Relaxed point defects in Mg5Al9InTe20 (I-4)

Each is one defect in a periodic cell, named by the atoms that it adds and removes. Nearby atoms may have rearranged, and its site needn't be the most stable one. Unless it was free, the lattice is the bulk crystal's, which may come from another functional.

One interstitial In atom (Al18In3Mg10Te40, charge +1), relaxed in r2SCAN+rVV10:
71
Lattice="0 0 11.9695 13.7602 0 0 0 13.7602 0" pbc="T T T"
Mg 13.746 0.049 0.046
Al 8.268 2.751 0.054
Al 5.5 11.044 0.06
Te 6.139 1.89 1.329
Te 10.46 3.505 1.279
Te 4.736 6.29 1.289
Te 8.978 7.43 1.32
Te 3.313 10.309 1.322
Te 7.626 11.909 1.319
Te 0.593 4.611 1.417
Te 13.147 9.099 1.4
Te 2.207 0.857 1.504
Te 11.537 12.933 1.466
Al 4.036 8.301 2.819
Mg 8.38 9.707 2.818
Mg 5.504 4.116 2.897
Al 9.632 5.406 2.873
Al 6.894 0.014 3.023
Mg 11.017 1.378 3.027
In 13.737 6.855 3
Al 12.308 11.048 3.037
Al 1.459 2.724 3.109
Mg 2.785 12.442 3.082
Te 6.176 8.764 4.203
Te 7.772 4.509 4.426
Te 11.496 6.242 4.595
Te 2.212 7.518 4.607
Te 0.538 11.724 4.607
Te 8.822 0.767 4.657
Te 13.193 2.062 4.651
Te 3.407 3.536 4.676
Te 10.406 10.231 4.664
Te 5.017 12.976 4.702
Mg 6.969 6.615 5.932
Al 1.188 9.591 5.946
Al 9.794 12.46 5.908
Al 4.168 1.365 5.964
Al 12.373 4.149 6.008
In 6.018 9.289 7.114
Te 2.05 0.594 7.302
Te 10.217 3.389 7.312
Te 0.739 5.005 7.284
Te 12.893 8.775 7.332
Te 6.247 2.272 7.379
Te 3.209 10.344 7.435
Te 11.826 13.247 7.352
Te 4.678 6.029 7.459
Te 9.087 7.727 7.455
Te 7.796 11.707 7.521
Al 11.063 1.48 8.903
Mg 1.326 2.788 8.89
Mg 9.622 5.518 9.045
Al 13.717 6.872 8.954
Mg 12.443 11.025 8.951
Al 2.64 12.415 8.952
In 6.885 0.134 9.067
Al 5.404 4.154 9.086
Al 8.403 9.597 9.146
Mg 4.061 8.162 9.155
Te 12.936 2.225 10.501
Te 9.155 0.667 10.613
Te 3.462 3.31 10.632
Te 7.424 4.823 10.641
Te 11.852 6.09 10.625
Te 0.827 11.602 10.573
Te 4.643 13.122 10.572
Te 1.83 7.593 10.663
Te 6.331 8.953 10.692
Te 10.325 10.401 10.706
Al 2.654 5.447 11.924
Al 11.08 8.208 11.942

One interstitial In atom (Al18In3Mg10Te40, charge +2, atomic moments summing to 0.6 μB), relaxed in r2SCAN+rVV10:
71
Lattice="0 0 11.9695 13.7602 0 0 0 13.7602 0" pbc="T T T"
Al 10.935 8.318 0.016
Al 5.544 11.102 0.048
Mg 13.712 13.69 0.035
Al 8.321 2.678 0.077
Te 6.17 1.877 1.341
Te 4.822 6.345 1.335
Te 3.364 10.326 1.295
Te 2.167 0.834 1.446
Te 10.457 3.498 1.374
Te 0.62 4.655 1.391
Te 8.883 7.463 1.405
Te 13.06 9.169 1.39
Te 7.652 11.887 1.374
Te 11.513 12.906 1.501
Mg 5.693 4.165 2.822
Al 4.249 8.416 2.827
Al 9.591 5.43 2.916
In 13.605 6.886 2.899
Al 6.898 0.002 3.041
Al 1.35 2.682 3.023
Mg 8.225 9.683 2.987
Mg 10.987 1.328 3.078
Al 12.267 11.063 3.123
Mg 2.75 12.435 3.06
Te 2.092 7.851 4.372
Te 3.519 3.285 4.459
Te 7.745 4.649 4.547
Te 11.493 6.263 4.632
Te 6.015 9.101 4.552
Te 8.784 0.752 4.702
Te 13.2 2.041 4.694
Te 10.37 10.221 4.717
Te 0.523 11.806 4.654
Te 4.986 12.96 4.67
Mg 7.087 6.95 5.876
Al 12.235 4.098 5.97
Al 9.62 12.394 5.997
Al 4.189 1.253 6.058
In 2.806 5.57 6.145
Al 1.312 9.781 6.096
Te 12.987 8.799 7.325
Te 3.543 10.402 7.315
Te 2.042 0.553 7.356
Te 6.258 2.238 7.398
Te 10.144 3.366 7.36
Te 7.509 11.536 7.388
Te 11.712 13.208 7.354
Te 9.155 7.764 7.508
Te 0.408 4.816 7.652
Te 5.11 6.211 7.76
Al 11.026 1.436 8.923
Al 2.727 12.31 8.939
Mg 12.385 11.022 8.967
In 6.906 13.751 9.012
Mg 1.339 2.569 9.123
Mg 9.632 5.549 9.064
Al 13.671 7.002 9.102
Al 8.332 9.64 9.08
Al 5.507 4.053 9.19
Mg 4.088 8.404 9.175
Te 0.847 11.53 10.513
Te 9.135 0.592 10.609
Te 12.852 2.157 10.597
Te 4.648 13.171 10.589
Te 3.502 3.351 10.698
Te 7.494 4.779 10.716
Te 11.801 6.189 10.727
Te 1.888 7.639 10.681
Te 6.339 8.993 10.679
Te 10.23 10.473 10.676
Al 2.729 5.52 11.967

Te in place of one Mg atom (Al18In2Mg9Te41, charge +2), relaxed in r2SCAN+rVV10:
70
Lattice="0 0 11.9695 13.7602 0 0 0 13.7602 0" pbc="T T T"
Al 8.231 2.744 0.015
Al 5.53 11.008 0.017
Te 0.01 13.758 0.002
Te 10.402 3.509 1.296
Te 4.835 6.323 1.339
Te 8.926 7.44 1.347
Te 3.355 10.254 1.301
Te 6.129 1.91 1.357
Te 0.635 4.665 1.377
Te 13.133 9.093 1.373
Te 7.628 11.855 1.362
Te 11.398 12.855 1.526
Te 2.386 0.906 1.552
Al 9.589 5.429 2.906
Al 4.164 8.325 2.905
Al 6.878 0.003 3.008
Mg 5.572 4.15 2.953
In 13.759 6.878 3.02
Mg 8.188 9.613 2.956
Mg 10.966 1.438 3.069
Al 1.434 2.812 3.113
Al 12.332 10.943 3.108
Mg 2.806 12.325 3.08
Te 7.751 4.671 4.54
Te 6.007 9.078 4.535
Te 13.205 2.028 4.634
Te 11.518 6.228 4.587
Te 2.238 7.521 4.591
Te 0.558 11.726 4.628
Te 8.791 0.741 4.659
Te 3.402 3.546 4.659
Te 10.362 10.218 4.659
Te 4.981 13.02 4.674
Al 4.141 1.379 5.97
Al 12.382 4.134 5.996
Mg 6.883 6.878 5.986
Al 1.377 9.62 5.996
Al 9.622 12.385 5.967
Te 2.032 0.559 7.333
Te 10.215 3.397 7.307
Te 0.738 4.975 7.297
Te 13.022 8.788 7.302
Te 3.544 10.364 7.307
Te 11.729 13.205 7.329
Te 6.239 2.239 7.377
Te 4.675 6.01 7.431
Te 9.091 7.752 7.431
Te 7.53 11.522 7.379
Al 10.944 1.428 8.855
Mg 1.429 2.8 8.89
Mg 12.321 10.963 8.891
Al 2.811 12.331 8.856
In 6.877 -0.001 8.95
Mg 9.615 5.569 9.013
Al -0.001 6.879 8.958
Mg 4.151 8.191 9.013
Al 5.429 4.165 9.059
Al 8.332 9.592 9.061
Te 12.847 2.37 10.428
Te 0.902 11.385 10.43
Te 9.094 0.621 10.592
Te 7.44 4.827 10.616
Te 11.855 6.128 10.609
Te 1.909 7.628 10.603
Te 6.325 8.923 10.623
Te 4.664 13.127 10.592
Te 3.503 3.349 10.665
Te 10.254 10.402 10.67
Al 2.75 5.527 11.945
Al 11.013 8.228 11.951

Te in place of one Mg atom (Al18In2Mg9Te41, charge +1, atomic moments summing to 0.6 μB), relaxed in r2SCAN+rVV10:
70
Lattice="0 0 11.9695 13.7602 0 0 0 13.7602 0" pbc="T T T"
Al 8.238 2.738 0.034
Al 5.502 11.01 0.029
Te 10.412 3.505 1.313
Te 4.84 6.322 1.345
Te 8.942 7.456 1.349
Te 3.342 10.265 1.33
Te 7.605 11.854 1.348
Te 2.165 0.859 1.432
Te 6.127 1.902 1.356
Te 0.65 4.651 1.398
Te 13.135 9.12 1.404
Te 11.312 12.832 1.68
Al 9.601 5.438 2.903
Al 4.172 8.333 2.909
Al 6.876 -0.001 3.009
Mg 5.547 4.137 2.952
In 0.02 6.877 3.006
Mg 8.226 9.639 2.958
Mg 2.76 12.43 3.022
Mg 10.991 1.447 3.113
Al 1.461 2.728 3.079
Al 12.344 10.959 3.17
Te 7.739 4.686 4.514
Te 6.04 9.073 4.521
Te 11.532 6.242 4.579
Te 2.256 7.508 4.595
Te 8.782 0.741 4.672
Te 13.219 2.055 4.658
Te 3.391 3.535 4.664
Te 10.369 10.206 4.713
Te 0.589 11.72 4.662
Te 4.962 13.021 4.653
Al 4.152 1.377 5.968
Al 12.388 4.154 6.005
Mg 6.895 6.88 5.989
Al 1.405 9.608 6.005
Al 9.64 12.398 5.985
Te 2.057 0.553 7.346
Te 10.19 3.427 7.266
Te 0.747 4.979 7.313
Te 13.035 8.77 7.284
Te 3.59 10.347 7.279
Te 6.249 2.235 7.387
Te 4.692 6.016 7.444
Te 7.54 11.533 7.391
Te 11.731 13.228 7.36
Te 9.088 7.747 7.459
Al 2.829 12.298 8.845
Al 10.979 1.507 8.851
Mg 1.439 2.791 8.902
Mg 12.406 10.97 8.893
In 6.892 0.002 8.981
Mg 9.634 5.559 9.026
Al 0.012 6.887 8.969
Mg 4.16 8.202 9.021
Al 5.441 4.164 9.067
Al 8.347 9.609 9.076
Te 12.858 2.458 10.41
Te 0.992 11.277 10.391
Te 9.13 0.646 10.588
Te 7.452 4.824 10.628
Te 11.862 6.16 10.627
Te 1.931 7.602 10.619
Te 6.334 8.933 10.634
Te 4.66 13.129 10.594
Te 3.524 3.338 10.669
Te 10.29 10.433 10.654
Te 13.286 13.561 11.581
Al 2.755 5.502 11.959
Al 11.026 8.266 11.958

Te in place of one Al atom (Al17In2Mg10Te41, charge +3), loosely relaxed in r2SCAN+rVV10:
70
Lattice="0 0 11.9695 13.7602 0 0 0 13.7602 0" pbc="T T T"
Al 5.5 10.915 0.003
Al 8.221 2.702 0.053
Al 11.085 8.393 0.066
Te 0.241 4.867 0.937
Te 6.079 1.909 1.341
Te 10.422 3.459 1.286
Te 8.99 7.474 1.327
Te 3.332 10.247 1.335
Te 7.602 11.809 1.297
Te 2.203 0.858 1.403
Te 4.664 6.245 1.382
Te 13.191 9.234 1.414
Te 11.551 12.936 1.5
Al 9.634 5.409 2.843
In 13.725 6.947 2.937
Al 4.138 8.318 2.92
Al 6.846 13.733 2.937
Mg 5.559 4.132 2.987
Mg 8.215 9.643 2.954
Mg 10.926 1.337 3.061
Te 1.365 2.858 3.118
Al 12.295 11.081 3.124
Mg 2.755 12.372 3.079
Te 7.803 4.637 4.464
Te 11.572 6.12 4.548
Te 6.03 9.04 4.524
Te 8.709 0.749 4.622
Te 2.195 7.495 4.568
Te 4.933 13.121 4.633
Te 10.368 10.218 4.686
Te 0.555 11.73 4.675
Te 13.08 1.737 4.968
Te 3.542 3.845 5.092
Mg 7.068 6.861 5.881
Al 9.575 12.406 5.898
Al 1.354 9.605 5.989
Al 4.245 1.422 6.099
Al 12.326 4.086 6.107
Te 3.552 10.374 7.215
Te 11.693 13.364 7.227
Te 0.696 4.959 7.349
Te 4.827 5.772 7.267
Te 12.969 8.798 7.27
Te 2.134 0.56 7.366
Te 10.123 3.439 7.363
Te 7.546 11.502 7.387
Te 6.387 2.139 7.476
Te 9.166 7.658 7.529
Mg 4.181 8.17 8.796
Mg 12.486 11.05 8.85
Al 10.951 1.516 8.925
Mg 1.343 2.73 8.922
Al 0.086 6.967 8.924
Al 2.755 12.254 8.88
Al 5.498 4.014 9.114
Al 8.368 9.574 9.061
In 6.907 13.651 9.08
Mg 9.645 5.499 9.183
Te 12.895 2.203 10.461
Te 2.025 7.73 10.492
Te 6.316 8.834 10.548
Te 0.859 11.569 10.493
Te 9.132 0.591 10.647
Te 3.463 3.351 10.635
Te 10.326 10.453 10.588
Te 4.625 13.043 10.615
Te 7.411 4.84 10.716
Te 12.037 6.237 10.755
Al 2.667 5.567 11.8
Mg 13.662 13.749 11.904

Mg in place of one Te atom (Al18In2Mg11Te39, charge +2), relaxed in r2SCAN+rVV10:
70
Lattice="0 0 11.9695 13.7602 0 0 0 13.7602 0" pbc="T T T"
Al 8.06 3.112 0.346
Te 6.036 1.884 1.31
Te 10.428 3.522 1.269
Te 4.821 6.326 1.327
Te 8.881 7.451 1.291
Te 13.085 9.183 1.324
Te 3.295 10.247 1.324
Te 0.652 4.655 1.411
Te 7.432 11.775 1.444
Te 11.579 13.08 1.39
Te 2.199 0.889 1.469
Al 9.591 5.477 2.887
In 0.005 6.933 2.935
Al 4.148 8.334 2.897
Mg 5.462 4.157 2.968
Mg 8.189 9.523 3.014
Al 12.234 11.059 3.014
Mg 2.749 12.435 3.007
Al 6.816 0.056 3.057
Mg 10.971 1.451 3.091
Al 1.505 2.746 3.113
Te 7.729 4.652 4.458
Te 11.514 6.324 4.527
Te 8.76 0.78 4.636
Te 13.198 2.104 4.633
Te 2.205 7.541 4.566
Te 5.988 9.062 4.551
Te 10.337 10.266 4.626
Te 0.498 11.756 4.555
Te 3.423 3.507 4.747
Te 4.944 13.009 4.667
Al 12.399 4.238 5.93
Al 1.333 9.66 5.943
Al 9.474 12.381 5.94
Mg 6.834 6.823 5.952
Al 4.232 1.353 6.082
Te 10.209 3.428 7.201
Te 2.052 0.578 7.33
Te 0.73 5.019 7.292
Te 12.988 8.8 7.263
Te 3.495 10.392 7.251
Te 11.642 13.111 7.286
Te 4.661 5.995 7.444
Te 9.038 7.727 7.374
Te 7.433 11.696 7.456
Te 6.33 2.097 7.582
Al 11.515 1.605 8.456
Mg 1.403 2.814 8.89
Al 0.007 6.929 8.948
Al 8.186 9.618 8.894
Mg 12.553 10.998 8.885
Al 2.78 12.334 8.869
Al 5.391 4.103 9.024
Mg 9.675 5.587 8.982
Mg 4.089 8.221 8.957
In 7.417 0.083 9.516
Te 10.261 10.347 10.441
Te 12.877 2.278 10.46
Te 7.45 4.835 10.542
Te 0.898 11.587 10.497
Te 4.715 13.125 10.513
Te 11.849 6.192 10.611
Te 1.899 7.65 10.616
Te 6.292 8.913 10.581
Te 3.487 3.353 10.667
Mg 9.335 12.758 11.606
Mg 0.099 0.068 11.849
Al 2.726 5.532 11.925
Al 5.361 11 11.873
Al 10.993 8.262 11.96

Mg in place of one Te atom (Al18In2Mg11Te39, charge +4), relaxed in r2SCAN+rVV10:
70
Lattice="0 0 11.9695 13.7602 0 0 0 13.7602 0" pbc="T T T"
Al 8.324 2.635 0.049
Al 5.259 11.622 0.462
Mg 7.158 5.957 1.139
Te 10.506 3.503 1.232
Te 6.129 1.868 1.26
Te 3.242 10.307 1.3
Te 7.655 11.927 1.297
Te 2.182 0.893 1.429
Te 0.57 4.643 1.38
Te 13.187 9.188 1.378
Te 11.507 12.923 1.409
Te 4.472 6.283 1.488
Te 9.26 7.669 1.475
Mg 5.217 3.885 2.922
Al 9.872 5.426 2.869
In 0.011 6.91 2.94
Al 6.9 0.075 3.029
Mg 11.026 1.352 3.007
Al 4.085 8.471 2.993
Mg 8.209 9.804 3.035
Al 12.296 11.101 3.041
Al 1.406 2.715 3.075
Mg 2.669 12.522 3.083
Te 7.594 4.915 3.986
Te 6.001 9.192 4.512
Te 8.785 0.894 4.627
Te 13.174 2.054 4.64
Te 11.598 6.288 4.632
Te 2.186 7.589 4.617
Te 0.488 11.816 4.638
Te 4.968 13.056 4.627
Te 10.381 10.318 4.672
Te 3.259 3.535 4.76
Mg 6.88 6.937 5.803
Al 9.639 12.524 5.885
Al 4.113 1.365 5.996
Al 12.418 4.148 6.009
Al 1.31 9.726 5.956
Te 10.184 3.446 7.229
Te 3.517 10.431 7.248
Te 2.02 0.545 7.325
Te 0.754 5.021 7.327
Te 9.099 7.577 7.34
Te 12.987 8.864 7.304
Te 7.52 11.558 7.279
Te 11.708 13.286 7.28
Te 6.258 2.24 7.363
Te 4.828 5.946 7.35
Mg 3.514 7.981 8.485
Al 8.946 9.763 8.53
Al 11.041 1.53 8.827
Mg 1.32 2.754 8.885
Al 13.697 6.925 8.93
Mg 12.496 11.14 8.87
Al 2.637 12.292 8.887
In 6.95 0.023 8.97
Al 5.372 4.109 9.046
Mg 9.746 5.513 9.029
Te 9.182 0.615 10.543
Te 12.894 2.256 10.455
Te 4.624 13.19 10.469
Te 3.474 3.331 10.641
Te 7.501 4.729 10.591
Te 1.846 7.686 10.61
Te 10.257 10.532 10.583
Te 0.835 11.569 10.552
Te 11.878 6.156 10.652
Al 2.557 5.476 11.794
Al 11.198 8.379 11.78
Mg 13.719 0.058 11.936

Mg in place of one Te atom (Al18In2Mg11Te39, charge -2), relaxed in r2SCAN+rVV10:
70
Lattice="0 0 11.9695 13.7602 0 0 0 13.7602 0" pbc="T T T"
Al 8.376 2.237 0.1
Te 4.825 6.302 1.332
Te 8.893 7.503 1.315
Te 3.337 10.285 1.295
Te 7.536 11.962 1.258
Te 6.046 1.99 1.446
Te 10.4 3.624 1.367
Te 0.618 4.655 1.362
Te 13.083 9.119 1.362
Te 2.222 0.892 1.497
Te 11.666 13.061 1.48
Al 9.593 5.501 2.936
Al 4.15 8.338 2.857
Mg 8.163 9.714 2.857
Al 6.781 0.08 3.015
Mg 10.941 1.512 3.05
In 13.7 6.853 2.997
Al 12.26 11.03 3.028
Mg 2.775 12.437 3.011
Al 1.433 2.755 3.092
Mg 5.526 4.162 3.05
Te 2.222 7.518 4.546
Te 6.011 9.1 4.473
Te 8.771 0.707 4.608
Te 13.172 2.096 4.639
Te 7.743 4.744 4.57
Te 10.32 10.222 4.569
Te 0.554 11.671 4.553
Te 3.339 3.54 4.716
Te 11.509 6.257 4.666
Te 4.935 12.994 4.683
Al 4.141 1.367 6.018
Mg 6.88 6.935 6.008
Al 1.357 9.606 5.972
Al 9.597 12.357 5.971
Al 12.301 4.1 6.105
Te 11.778 13.191 7.134
Te 2 0.548 7.306
Te 0.704 4.991 7.324
Te 13.007 8.791 7.294
Te 3.485 10.374 7.298
Te 6.221 2.161 7.395
Te 10.241 3.218 7.449
Te 7.506 11.622 7.378
Te 4.727 6.041 7.508
Te 9.068 7.683 7.526
Mg 12.391 11.076 8.788
Mg 1.346 2.757 8.915
Al 8.263 9.68 8.949
Al 2.663 12.308 8.908
Al 5.509 4.091 9.042
Mg 9.575 5.403 9.045
Al 13.734 6.894 8.974
Mg 4.107 8.234 9.017
Al 10.879 1.064 9.147
In 7.38 0.25 9.436
Te 12.939 2.208 10.451
Te 10.235 10.506 10.545
Te 0.742 11.548 10.469
Te 4.565 13.149 10.476
Te 3.5 3.36 10.608
Te 11.8 6.21 10.619
Te 1.892 7.625 10.628
Te 6.302 8.989 10.592
Te 7.53 4.472 10.672
Mg 9.58 13.632 11.376
Al 5.407 11.118 11.85
Mg 0.11 0.094 11.879
Al 2.736 5.492 11.921
Al 10.966 8.328 11.915

Mg in place of one Te atom (Al18In2Mg11Te39, charge +1, atomic moments summing to 0.4 μB), relaxed in r2SCAN+rVV10:
70
Lattice="0 0 11.9695 13.7602 0 0 0 13.7602 0" pbc="T T T"
Al 8.386 2.387 0.07
Te 6.108 1.889 1.326
Te 10.463 3.531 1.309
Te 4.848 6.322 1.316
Te 8.867 7.458 1.275
Te 13.076 9.193 1.33
Te 3.307 10.256 1.324
Te 0.66 4.668 1.393
Te 7.454 11.816 1.41
Te 11.589 13.087 1.439
Te 2.193 0.9 1.466
Mg 5.545 4.126 2.929
Al 9.58 5.453 2.855
In 13.75 6.931 2.932
Al 4.157 8.326 2.884
Al 6.77 0.059 3.041
Mg 8.187 9.554 2.97
Al 12.239 11.065 3.027
Mg 2.738 12.444 3.002
Mg 10.988 1.492 3.101
Al 1.496 2.763 3.105
Te 7.739 4.696 4.489
Te 11.503 6.329 4.521
Te 5.995 9.077 4.534
Te 8.749 0.766 4.612
Te 2.204 7.545 4.56
Te 10.329 10.263 4.62
Te 0.501 11.756 4.572
Te 13.216 2.119 4.664
Te 3.436 3.532 4.703
Te 4.911 13.002 4.675
Al 12.401 4.259 5.935
Al 9.458 12.385 5.918
Al 4.183 1.367 6.041
Mg 6.86 6.866 5.982
Al 1.331 9.658 5.953
Te 10.212 3.442 7.195
Te 2.027 0.584 7.333
Te 0.731 5.033 7.313
Te 12.983 8.814 7.279
Te 3.483 10.385 7.269
Te 11.611 13.113 7.293
Te 9.061 7.725 7.449
Te 7.407 11.629 7.386
Te 6.285 2.098 7.504
Te 4.724 5.984 7.503
Al 11.508 1.618 8.449
Mg 1.402 2.82 8.906
Al 8.219 9.653 8.932
Mg 12.474 10.996 8.917
Al 2.741 12.331 8.875
Mg 9.605 5.546 9.048
Al 13.751 6.939 8.965
Mg 4.094 8.214 8.975
Al 5.481 4.074 9.067
In 7.306 0.059 9.391
Te 12.862 2.28 10.463
Te 10.196 10.508 10.529
Te 0.849 11.591 10.493
Te 4.655 13.138 10.519
Te 7.566 4.499 10.636
Te 11.814 6.255 10.62
Te 1.9 7.645 10.625
Te 6.289 8.942 10.58
Te 3.503 3.353 10.661
Mg 9.252 13.204 11.655
Mg 0.076 0.07 11.879
Al 2.75 5.526 11.926
Al 10.953 8.344 11.948
Al 5.374 11.029 11.878

Mg in place of one Te atom (Al18In2Mg11Te39, charge +3, atomic moments summing to 0.4 μB), relaxed in r2SCAN+rVV10:
70
Lattice="0 0 11.9695 13.7602 0 0 0 13.7602 0" pbc="T T T"
Al 8.318 2.618 0.03
Al 5.079 12.117 0.892
Te 10.501 3.495 1.22
Mg 7.133 5.928 1.152
Te 6.145 1.82 1.25
Te 3.264 10.231 1.26
Te 7.663 11.88 1.271
Te 0.56 4.638 1.377
Te 13.179 9.188 1.363
Te 11.535 12.928 1.394
Te 2.195 0.887 1.46
Te 4.458 6.244 1.514
Te 9.234 7.655 1.475
Mg 5.208 3.829 2.9
Al 9.861 5.417 2.86
In 0.021 6.917 2.932
Mg 11.019 1.342 2.995
Al 4.064 8.48 2.982
Mg 8.185 9.819 3.025
Al 12.311 11.103 3.032
Mg 2.732 12.424 3.019
Al 6.934 13.745 2.993
Al 1.402 2.719 3.079
Te 7.587 4.881 3.984
Te 5.997 9.156 4.516
Te 8.786 0.892 4.616
Te 13.16 2.058 4.632
Te 11.594 6.284 4.617
Te 2.178 7.579 4.631
Te 0.517 11.811 4.612
Te 4.989 13.045 4.64
Te 10.385 10.321 4.652
Te 3.259 3.541 4.761
Mg 6.86 6.907 5.801
Al 9.658 12.532 5.867
Al 4.121 1.362 5.983
Al 12.409 4.149 6.007
Al 1.31 9.723 5.956
Te 10.188 3.44 7.243
Te 3.51 10.446 7.243
Te 7.545 11.557 7.241
Te 2.008 0.553 7.285
Te 6.266 2.266 7.328
Te 0.746 5.014 7.322
Te 9.083 7.55 7.333
Te 12.984 8.875 7.314
Te 11.726 13.279 7.282
Te 4.799 5.983 7.386
Al 8.975 9.764 8.486
Mg 3.604 8.064 8.584
Al 11.038 1.513 8.834
In 6.901 0.012 8.939
Mg 1.322 2.742 8.872
Al 13.71 6.93 8.922
Mg 12.517 11.149 8.899
Al 2.682 12.339 8.885
Al 5.361 4.1 9.032
Mg 9.741 5.508 9.041
Te 4.635 13.2 10.446
Te 9.157 0.598 10.512
Te 12.901 2.246 10.451
Te 0.873 11.59 10.547
Te 3.464 3.325 10.638
Te 7.486 4.724 10.586
Te 11.882 6.162 10.644
Te 1.839 7.689 10.62
Te 10.251 10.521 10.569
Al 2.559 5.472 11.795
Al 11.178 8.374 11.79
Mg 13.753 0.064 11.945

Mg in place of one Te atom (Al18In2Mg11Te39, charge -1, atomic moments summing to 0.4 μB), relaxed in r2SCAN+rVV10:
70
Lattice="0 0 11.9695 13.7602 0 0 0 13.7602 0" pbc="T T T"
Te 6.216 1.956 1.309
Te 4.834 6.299 1.313
Te 8.897 7.497 1.331
Te 3.326 10.275 1.317
Te 7.535 11.914 1.293
Te 10.502 3.618 1.361
Te 0.642 4.663 1.393
Te 13.073 9.145 1.374
Te 11.615 13.066 1.441
Te 2.228 0.891 1.498
Mg 5.553 4.105 2.944
Al 9.59 5.474 2.925
Al 4.146 8.315 2.855
Mg 8.188 9.678 2.919
Al 6.816 0.091 2.994
In 13.706 6.871 3
Al 12.247 11.062 3.031
Mg 2.751 12.437 3.031
Mg 10.979 1.494 3.069
Al 1.451 2.746 3.115
Te 7.73 4.695 4.528
Te 5.999 9.071 4.474
Te 8.777 0.739 4.613
Te 11.503 6.248 4.65
Te 2.211 7.531 4.555
Te 10.336 10.266 4.614
Te 0.511 11.729 4.592
Te 4.951 13.023 4.644
Te 13.193 2.067 4.68
Te 3.406 3.531 4.692
Al 4.171 1.367 6.029
Mg 6.87 6.889 5.978
Al 1.342 9.631 5.96
Al 9.537 12.389 5.992
Al 12.324 4.111 6.094
Te 2.013 0.549 7.301
Te 0.71 4.995 7.331
Te 13 8.796 7.284
Te 3.483 10.374 7.28
Te 7.4 11.541 7.274
Te 10.212 3.312 7.445
Te 11.596 13.265 7.359
Te 6.253 2.085 7.475
Te 4.744 5.994 7.516
Te 9.061 7.717 7.463
Mg 12.403 11.059 8.809
Mg 1.361 2.755 8.902
Al 8.223 9.671 8.917
Al 2.671 12.301 8.893
Mg 9.583 5.515 9.034
Al 13.744 6.912 8.972
Mg 4.102 8.213 8.995
Al 5.519 4.059 9.066
Al 10.855 1.36 9.239
In 7.272 13.721 9.359
Te 12.971 2.248 10.515
Te 10.202 10.516 10.513
Te 0.761 11.546 10.471
Te 4.552 13.137 10.51
Te 3.502 3.344 10.626
Te 11.8 6.254 10.62
Te 1.897 7.627 10.63
Te 6.291 8.976 10.584
Te 7.563 4.533 10.663
Mg 9.406 13.468 11.384
Mg 0.108 0.068 11.899
Al 8.563 2.36 11.944
Al 2.74 5.492 11.918
Al 10.955 8.357 11.935
Al 5.394 11.087 11.873

Al in place of one Te atom (Al19In2Mg10Te39, charge +1), relaxed in r2SCAN+rVV10:
70
Lattice="0 0 11.9695 13.7602 0 0 0 13.7602 0" pbc="T T T"
Al 8.413 2.437 0.347
Te 4.855 6.329 1.313
Te 8.873 7.454 1.266
Te 13.074 9.183 1.297
Te 3.322 10.27 1.32
Te 11.448 13.09 1.338
Te 6.037 1.956 1.41
Te 10.516 3.606 1.413
Te 0.682 4.667 1.403
Te 7.462 11.92 1.359
Te 2.138 0.885 1.454
Al 9.602 5.524 2.924
In 13.756 6.942 2.92
Al 4.163 8.333 2.873
Mg 8.212 9.578 2.914
Mg 5.521 4.194 3.005
Al 12.205 11.073 2.954
Mg 2.731 12.449 2.995
Al 6.724 0.098 3.084
Mg 11 1.471 3.105
Al 1.513 2.757 3.115
Te 7.751 4.721 4.52
Te 6.023 9.092 4.495
Te 0.472 11.758 4.517
Te 8.747 0.759 4.616
Te 11.54 6.38 4.566
Te 2.21 7.56 4.552
Te 10.333 10.254 4.586
Te 13.23 2.113 4.665
Te 4.893 12.973 4.7
Te 3.429 3.517 4.75
Al 12.42 4.266 5.921
Al 1.306 9.67 5.935
Al 9.473 12.37 5.904
Mg 6.879 6.894 5.997
Al 4.205 1.346 6.079
Te 10.234 3.422 7.161
Te 2.021 0.576 7.336
Te 0.749 5.037 7.304
Te 12.981 8.83 7.294
Te 3.463 10.367 7.267
Te 7.434 11.534 7.347
Te 11.633 13.076 7.272
Te 4.79 5.934 7.543
Te 9.093 7.674 7.476
Te 6.319 2.014 7.558
Al 11.543 1.596 8.396
Mg 1.413 2.827 8.905
Al 2.717 12.317 8.873
Al 13.758 6.937 8.957
Mg 4.1 8.186 8.968
Al 8.275 9.606 8.958
Mg 12.43 10.981 8.967
Al 5.541 4.011 9.114
Mg 9.636 5.479 9.064
In 7.331 13.596 9.394
Te 12.844 2.292 10.434
Te 0.836 11.592 10.504
Te 4.64 13.137 10.506
Te 11.848 6.213 10.618
Te 1.906 7.646 10.623
Te 6.289 8.943 10.575
Te 10.179 10.489 10.583
Te 3.51 3.343 10.671
Te 7.638 4.405 10.675
Al 5.365 11.034 11.848
Al 8.931 13.682 11.804
Mg 0.007 0.075 11.855
Al 2.761 5.526 11.919
Al 10.957 8.315 11.905
